Relaxed surfaces of Ba2TlTaO6 (R-3)

Miller indices refer to the conventional cell with roughly a = 6.0 Å, c = 14.6 Å. A slab's termination, or an adsorbate's site, needn't be the most stable one. Unless it was free, the lattice is the bulk crystal's, which may come from another functional.

A (01-12) slab (6 Ba, 18 O, 3 Ta and 3 Tl atoms), relaxed in r2SCAN with the first 10 atoms held:
30
Lattice="5.9468 0 0 0 5.9693 0 0 0 26.611" pbc="T T F"
O 1.341 4.471 12.113
O 4.491 4.674 12.123
Ta 0.045 0 12.261
Tl 3.018 2.985 12.261
O 1.545 1.295 12.4
O 4.695 1.498 12.41
O 0.048 5.766 14.238
Ba 3.03 0 14.367
Ba 0.055 2.985 14.369
O 3.037 3.188 14.498
Tl 0.032 0.003 7.999
O 1.607 1.614 7.985
O 4.386 1.595 7.983
Ta 3.006 2.949 8.185
O 1.632 4.381 8.155
O 4.392 4.368 8.153
O 3.011 2.83 10.037
Ba 0.029 2.986 10.062
Ba 2.997 5.945 10.066
O 0.049 0.184 10.275
O 4.242 1.409 16.343
O 1.465 1.798 16.36
Ta 3.059 2.991 16.504
Tl 0.095 5.959 16.513
O 4.646 4.167 16.606
O 1.873 4.583 16.629
Ba 3.175 0.064 18.427
Ba 0.139 2.894 18.426
O 3.022 2.787 18.459
O 5.904 0.231 18.68
